Relaxed surfaces of MnGa2O4 (Fd-3m)

Miller indices refer to the conventional cell with roughly a = 8.5 Å. A slab's termination, or an adsorbate's site, needn't be the most stable one. Unless it was free, the lattice is the bulk crystal's, which may come from another functional.

A (100) slab (24 Ga, 12 Mn and 48 O atoms), relaxed in r2SCAN+U:
84
Lattice="8.4543 0 0 0 8.4543 0 0 0 26.9614" pbc="T T F"
Mn 8.132 0.32 7.714
O 2.057 0.211 8.036
O 8.241 6.393 8.036
O 3.992 1.882 8.057
O 6.57 4.46 8.058
Ga 4.079 0.018 8.307
Ga 2.124 2.146 8.319
O 0.1 2.211 8.251
O 1.877 4.089 8.279
Ga 8.434 4.373 8.308
Ga 6.306 6.328 8.319
O 4.362 6.575 8.278
O 6.242 8.351 8.251
Mn 5.288 3.163 8.991
Mn 1.161 7.291 9.256
O 0.105 4.13 10.233
O 4.321 8.346 10.232
Ga 6.305 0.039 10.291
O 8.328 0.123 10.332
Ga 8.412 2.146 10.289
O 1.952 2.252 10.25
Ga 2.14 4.224 10.263
Ga 4.226 6.311 10.261
O 6.199 6.498 10.251
O 6.43 2.022 10.375
O 4.134 4.318 10.354
O 2.262 6.188 10.44
Mn 3.144 1.068 11.39
Mn 7.376 5.3 11.393
O 6.466 0.131 12.274
O 8.32 1.986 12.273
O 2.25 4.336 12.286
O 4.116 6.202 12.284
Ga 6.332 2.124 12.386
Ga 4.237 4.219 12.373
Ga 2.127 6.325 12.422
Ga 0.002 8.449 12.38
O 4.349 2.233 12.516
O 6.218 4.102 12.531
O 0.127 6.465 12.519
O 1.98 8.318 12.517
Mn 1.052 3.169 13.455
Mn 5.284 7.396 13.455
O 6.208 2.238 14.391
O 4.355 4.091 14.393
O 1.986 6.46 14.394
O 0.118 8.329 14.379
Ga 4.208 2.098 14.488
Ga 6.333 4.222 14.53
Ga 0.003 6.351 14.524
Ga 2.098 8.446 14.537
O 4.085 0.109 14.624
O 2.219 1.975 14.626
O 8.324 4.358 14.635
O 6.469 6.214 14.637
Mn 7.414 1.073 15.517
Mn 3.191 5.295 15.52
O 4.073 1.961 16.47
O 8.359 6.249 16.535
O 2.201 0.091 16.556
Ga 2.109 2.084 16.649
Ga 0.03 4.266 16.619
O 6.462 4.35 16.578
Ga 6.377 6.373 16.621
Ga 4.195 8.452 16.647
O 0.136 2.271 16.659
O 2.014 4.118 16.678
O 4.383 6.479 16.659
O 6.23 8.357 16.677
Mn 5.175 3.064 17.654
Mn 1.047 7.391 17.919
Ga 6.356 0.146 18.602
Ga 0.029 2.101 18.591
O 1.973 2.348 18.632
Ga 2.256 4.245 18.603
Ga 4.212 6.373 18.591
O 4.458 8.316 18.631
O 0.094 4.124 18.659
O 6.236 6.438 18.659
O 8.22 0.233 18.852
O 6.548 2.166 18.874
O 4.278 4.438 18.874
O 2.344 6.109 18.852
Mn 6.657 4.547 19.196

A (100) slab (12 Ga, 6 Mn and 24 O atoms, net moment 1.4 μB), relaxed in r2SCAN+U with the first 14 atoms held:
42
Lattice="5.9781 0 0 0 5.9781 0 0 0 26.0245" pbc="T T F"
Mn 1.495 2.989 11.367
O 4.484 1.325 12.304
O 4.484 4.653 12.304
Ga 0 0 12.424
Ga 2.989 0 12.424
O 1.495 1.325 12.544
O 1.495 4.653 12.544
Mn 4.484 2.989 13.481
O 0.17 0 14.418
O 2.82 0 14.418
Ga 1.495 1.495 14.537
Ga 1.495 4.484 14.537
O 0.17 2.989 14.657
O 2.82 2.989 14.657
Mn 4.484 0 7.13
O 1.495 1.723 8.054
O 1.495 4.255 8.054
O 4.484 1.698 8.22
O 4.484 4.28 8.22
Ga 0.076 2.989 8.311
Ga 2.913 2.989 8.311
Mn 1.495 0 9.137
O 3.185 2.989 10.214
O 5.782 2.989 10.214
Ga 4.484 1.479 10.345
Ga 4.484 4.499 10.345
O 3.158 0 10.371
O 5.809 0 10.371
Mn 4.484 0 15.589
O 1.495 1.61 16.557
O 4.484 1.695 16.614
O 4.484 4.283 16.614
O 1.495 4.368 16.557
Ga 0.03 2.989 16.689
Ga 2.959 2.989 16.689
Mn 1.495 0 17.915
Ga 4.484 1.505 18.547
Ga 4.484 4.473 18.547
O 3.203 2.989 18.61
O 5.764 2.989 18.61
O 3.237 0 18.667
O 5.73 0 18.667

A (311) slab (20 Ga, 10 Mn and 40 O atoms), relaxed in r2SCAN+U with the first 26 atoms held:
70
Lattice="5.9781 0 0 -2.989 9.9135 0 0 0 27.0253" pbc="T T F"
O 0.17 8.961 11.18
O 2.82 8.961 11.18
Ga 4.484 0.451 11.709
O -0.17 1.854 12.238
O 3.159 1.854 12.238
O 1.495 6.964 12.31
O -1.495 6.861 12.527
Mn 1.495 4.957 12.665
Ga 4.484 3.154 12.984
Ga 0 8.111 12.984
Ga 2.989 8.111 12.984
Mn 1.495 1.352 13.302
O 1.495 9.361 13.44
O -0.17 4.455 13.729
O 3.159 4.455 13.729
O -1.495 9.258 13.657
Ga -1.495 5.858 14.258
O -0.17 7.261 14.787
O 3.159 7.261 14.787
O 4.484 2.458 14.859
O 1.495 2.355 15.076
Mn 4.484 0.451 15.214
Ga 0 3.605 15.533
Ga 2.989 3.605 15.533
Ga -1.495 8.562 15.533
Mn 1.495 6.759 15.852
O 2.782 1.392 6.998
O -1.482 6.063 7.253
O 1.524 6.029 7.474
Mn 4.521 4.143 7.599
Ga 1.709 2.333 8.023
Ga -0.031 7.082 7.991
Ga 3.063 7.124 8.002
Mn 3.876 0.33 8.212
O -1.452 8.354 8.304
O 0.235 3.421 8.417
O 1.495 8.379 8.516
O 2.904 3.673 8.696
Ga 1.539 5.002 9.165
O 1.526 1.518 9.761
O 0.187 6.308 9.758
O 2.831 6.377 9.781
O 4.468 1.426 9.912
Mn -1.514 9.366 10.074
Ga -0.001 2.633 10.44
Ga 3.009 2.71 10.504
Ga 1.5 7.67 10.484
O 1.455 3.922 10.833
Mn -1.482 5.836 10.835
O 4.515 3.822 11.056
O 4.463 4.856 15.984
O 1.492 4.745 16.114
O -2.819 9.872 16.168
O -0.199 9.891 16.157
Ga 1.552 1.287 16.847
O 0.188 2.695 17.318
O 2.815 2.79 17.387
O -1.53 7.853 17.392
O 1.617 7.7 17.63
Mn -1.708 5.862 17.909
Ga 2.925 9.096 17.928
Ga 1.431 4.101 17.969
Mn 4.499 2.111 18.293
Ga -0.091 8.991 18.445
O 1.423 0.299 18.522
O 4.456 0.195 18.599
O 0.004 5.096 18.66
O 2.556 5.318 18.901
Ga 1.124 6.537 19.117
O 0.101 7.802 19.848

A (331) slab (24 Ga, 12 Mn and 48 O atoms), relaxed in r2SCAN+U with the first 31 atoms held:
84
Lattice="5.9781 0 0 2.989 13.0289 0 0 0 25.9672" pbc="T T F"
O 1.495 0.265 11.019
O 4.484 0.498 10.964
Mn 4.484 5.829 11.069
Ga 4.484 11.315 11.311
Mn 1.495 3.772 11.554
O 4.484 9.335 11.604
O 7.473 9.102 11.659
O 3.159 2.626 11.824
O 5.809 2.626 11.824
Ga 2.989 0.686 12.281
Ga 5.978 0.686 12.281
Ga 7.473 7.2 12.281
O 3.159 11.774 12.739
O 5.809 11.774 12.739
O 1.495 5.299 12.904
O 4.484 5.065 12.959
Mn 7.473 10.629 13.009
Ga 4.484 3.086 13.251
O 4.484 1.106 13.543
Mn 4.484 8.572 13.493
O 1.495 0.873 13.598
O 2.82 7.426 13.763
O 6.148 7.426 13.763
Ga 2.989 5.486 14.221
Ga 5.978 5.486 14.221
Ga 4.484 12 14.221
O 3.159 3.545 14.678
O 5.809 3.545 14.678
O 4.484 10.099 14.843
Mn 1.495 2.4 14.948
O 7.473 9.865 14.898
O 4.484 3.604 7.225
O 4.484 0.043 7.582
Ga 4.484 1.775 7.667
Mn 4.484 7.125 7.833
O 4.484 12.25 7.751
O 2.919 5.974 8.061
O 6.048 5.974 8.061
Ga 3.093 4.172 8.535
Ga 5.874 4.172 8.535
Ga 4.484 10.747 8.611
Mn 1.495 0.808 8.921
O 3.061 2.226 8.937
O 5.906 2.226 8.937
O 4.484 8.852 8.887
O 7.473 8.483 9.076
Ga 7.473 6.565 9.212
Mn 7.473 12.103 9.288
O 1.495 4.473 9.597
O 4.484 4.245 9.872
O 3.09 10.864 9.957
O 5.877 10.864 9.957
Ga 2.938 8.917 10.308
Ga 6.029 8.917 10.308
Ga 4.484 2.348 10.386
O 2.832 6.978 10.827
O 6.135 6.978 10.827
Ga 7.473 7.874 15.103
Mn 4.484 0.169 15.274
O 1.495 5.911 15.534
O 4.484 5.66 15.616
O 3.147 12.171 15.775
O 5.82 12.171 15.775
Ga 4.484 3.797 16.201
Ga 3.037 10.265 16.172
Ga 5.93 10.265 16.172
O 2.873 8.332 16.548
O 6.094 8.332 16.548
O 4.484 1.774 16.584
O 1.495 1.46 16.714
Mn 4.484 7.204 16.833
Ga 4.484 12.547 17.313
O 4.484 10.651 17.478
O 3.059 3.752 17.608
O 5.908 3.752 17.608
Mn 1.495 5.146 17.561
Ga 2.996 1.933 17.718
Ga 5.972 1.933 17.718
O 7.473 10.293 17.661
Ga 7.473 8.39 17.88
O 0.075 0.275 18.521
O 2.914 0.275 18.521
Mn 7.473 12.097 18.542
O 7.473 6.836 18.683
